Relaxed structures: RuAl(110) on Sr-ended SrHfO3(101) (orthorhombic perovskite structure)

The metal film is strained to fit the substrate, and the learned potential PET-MAD placed it. DFT then relaxed the substrate's upper half and the film's two nearest planes, with the rest of the film rigid.

The substrate's slab alone (24 Hf, 72 O and 24 Sr atoms), relaxed in r2SCAN+rVV10:
120
Lattice="-8.1563 0 0 0 -16.2785 0 0 0 30.4077" pbc="T T F"
O -6.122 -14.24 5.5
O -6.122 -6.101 5.5
O -1.865 -10.171 5.634
O -1.865 -2.032 5.634
O -4.033 -12.15 5.71
O -4.033 -8.191 5.711
O -4.033 -4.011 5.71
O -4.033 -0.052 5.711
Hf -6.05 -16.215 5.914
Hf -6.05 -12.266 5.914
Hf -2.015 -12.176 5.939
Hf -2.015 -8.168 5.939
Hf -6.05 -8.076 5.914
Hf -6.05 -4.127 5.914
Hf -2.015 -4.036 5.939
Hf -2.015 -0.028 5.939
O -8.111 -16.231 6.132
O -2.011 -14.241 6.118
O -8.111 -12.25 6.132
O -6.13 -10.171 6.062
O -8.111 -8.092 6.132
O -2.011 -6.102 6.118
O -8.111 -4.111 6.132
O -6.13 -2.032 6.062
Sr -4.105 -10.172 7.646
Sr -4.105 -2.033 7.646
Sr -8.143 -10.172 7.68
Sr -8.143 -2.033 7.68
O -5.844 -15.959 7.849
Sr -8.049 -14.241 7.773
O -5.843 -12.522 7.849
O -5.844 -7.82 7.849
Sr -8.049 -6.101 7.773
O -5.843 -4.383 7.849
Sr -3.907 -14.242 7.861
O -2.255 -11.919 7.866
O -2.254 -8.427 7.866
Sr -3.907 -6.103 7.861
O -2.255 -3.78 7.866
O -2.254 -0.288 7.866
O -1.764 -14.243 9.518
O -1.764 -6.104 9.518
O -5.722 -10.173 9.631
O -5.722 -2.034 9.631
O -8.105 -11.894 9.659
O -8.106 -8.455 9.66
O -8.105 -3.754 9.659
O -8.106 -0.316 9.66
Hf -6.075 -16.273 9.916
Hf -1.977 -16.271 9.923
Hf -6.074 -12.213 9.915
Hf -1.978 -12.216 9.923
Hf -6.075 -8.134 9.916
Hf -1.977 -8.132 9.923
Hf -6.074 -4.074 9.915
Hf -1.978 -4.076 9.923
O -6.416 -14.244 10.115
O -6.416 -6.104 10.115
O -4.029 -15.977 10.154
O -4.029 -12.51 10.154
O -2.215 -10.174 10.237
O -4.029 -7.838 10.154
O -4.029 -4.371 10.154
O -2.215 -2.035 10.237
Sr -4.144 -10.174 11.825
Sr -0.018 -10.174 11.783
Sr -4.144 -2.034 11.825
Sr -0.018 -2.034 11.783
O -1.747 -15.963 11.933
O -1.747 -12.524 11.933
O -6.29 -11.907 11.94
O -6.291 -8.44 11.94
O -1.747 -7.823 11.933
O -1.747 -4.384 11.933
O -6.29 -3.768 11.94
O -6.291 -0.301 11.94
Sr -3.909 -14.243 11.977
Sr -3.909 -6.104 11.977
Sr -8.016 -14.243 12.051
Sr -8.016 -6.104 12.051
O -5.757 -14.243 13.694
O -1.584 -10.174 13.735
O -5.757 -6.104 13.694
O -1.584 -2.034 13.735
O -4.02 -11.832 13.787
O -4.02 -8.515 13.787
O -4.02 -3.692 13.787
O -4.02 -0.376 13.787
Hf -1.986 -16.265 14.013
Hf -6.056 -12.187 14.027
Hf -1.986 -12.221 14.013
Hf -6.056 -8.16 14.027
Hf -1.986 -8.126 14.013
Hf -1.986 -4.082 14.013
Hf -6.056 -4.048 14.027
Hf -6.056 -0.021 14.027
O -8.094 -15.906 14.178
O -2.408 -14.243 14.175
O -8.094 -12.58 14.178
O -8.094 -7.766 14.178
O -2.408 -6.104 14.175
O -8.094 -4.441 14.178
O -6.368 -10.174 14.372
O -6.368 -2.034 14.372
Sr -4.003 -10.173 15.809
Sr -0.236 -10.174 15.838
Sr -4.003 -2.034 15.809
Sr -0.236 -2.034 15.838
Sr -4.096 -14.243 15.936
Sr -4.096 -6.103 15.936
O -5.875 -15.931 16.026
Sr -7.787 -14.243 15.951
O -5.875 -12.555 16.026
O -2.112 -11.877 16.007
O -2.112 -8.47 16.007
O -5.875 -7.792 16.026
Sr -7.787 -6.104 15.951
O -5.875 -4.416 16.026
O -2.112 -3.737 16.007
O -2.112 -0.331 16.007

The strained film alone (40 Al and 40 Ru atoms), relaxed in r2SCAN+rVV10:
80
Lattice="-8.1563 0 0 0 -16.2785 0 0 0 30.4077" pbc="T T F"
Ru -5.019 -16.013 18.303
Ru -0.94 -16.013 18.303
Al -7.058 -14.385 18.316
Al -2.98 -14.385 18.316
Ru -5.019 -12.757 18.303
Ru -0.94 -12.757 18.303
Al -7.058 -11.13 18.316
Al -2.98 -11.13 18.316
Ru -5.019 -9.502 18.303
Ru -0.94 -9.502 18.303
Al -7.058 -7.874 18.316
Al -2.98 -7.874 18.316
Ru -5.019 -6.246 18.303
Ru -0.94 -6.246 18.303
Al -7.058 -4.618 18.316
Al -2.98 -4.618 18.316
Ru -5.019 -2.99 18.303
Ru -0.94 -2.99 18.303
Al -7.058 -1.362 18.316
Al -2.98 -1.362 18.316
Al -5.019 -14.385 20.328
Al -0.941 -14.385 20.328
Al -5.019 -11.13 20.328
Al -0.941 -11.13 20.328
Al -5.019 -7.874 20.328
Al -0.941 -7.874 20.328
Al -5.019 -4.618 20.328
Al -0.941 -4.618 20.328
Al -5.019 -1.363 20.328
Al -0.941 -1.363 20.328
Ru -7.059 -16.013 20.35
Ru -2.98 -16.013 20.35
Ru -7.059 -12.757 20.35
Ru -2.98 -12.757 20.35
Ru -7.059 -9.502 20.35
Ru -2.98 -9.502 20.35
Ru -7.059 -6.246 20.35
Ru -2.98 -6.246 20.35
Ru -7.059 -2.99 20.35
Ru -2.98 -2.99 20.35
Ru -5.019 -16.013 22.369
Ru -0.941 -16.013 22.369
Al -7.058 -14.385 22.369
Al -2.98 -14.385 22.369
Ru -5.019 -12.757 22.369
Ru -0.941 -12.757 22.369
Al -7.058 -11.129 22.369
Al -2.98 -11.129 22.369
Ru -5.019 -9.501 22.369
Ru -0.941 -9.501 22.369
Al -7.058 -7.874 22.369
Al -2.98 -7.874 22.369
Ru -5.019 -6.246 22.369
Ru -0.941 -6.246 22.369
Al -7.058 -4.618 22.369
Al -2.98 -4.618 22.369
Ru -5.019 -2.99 22.369
Ru -0.941 -2.99 22.369
Al -7.058 -1.362 22.369
Al -2.98 -1.362 22.369
Ru -7.058 -16.013 24.474
Ru -2.98 -16.013 24.474
Al -5.019 -14.385 24.474
Al -0.941 -14.385 24.474
Ru -7.058 -12.757 24.474
Ru -2.98 -12.757 24.474
Al -5.019 -11.129 24.474
Al -0.941 -11.129 24.474
Ru -7.058 -9.501 24.474
Ru -2.98 -9.501 24.474
Al -5.019 -7.874 24.474
Al -0.941 -7.874 24.474
Ru -7.058 -6.246 24.474
Ru -2.98 -6.246 24.474
Al -5.019 -4.618 24.474
Al -0.941 -4.618 24.474
Ru -7.058 -2.99 24.474
Ru -2.98 -2.99 24.474
Al -5.019 -1.362 24.474
Al -0.941 -1.362 24.474
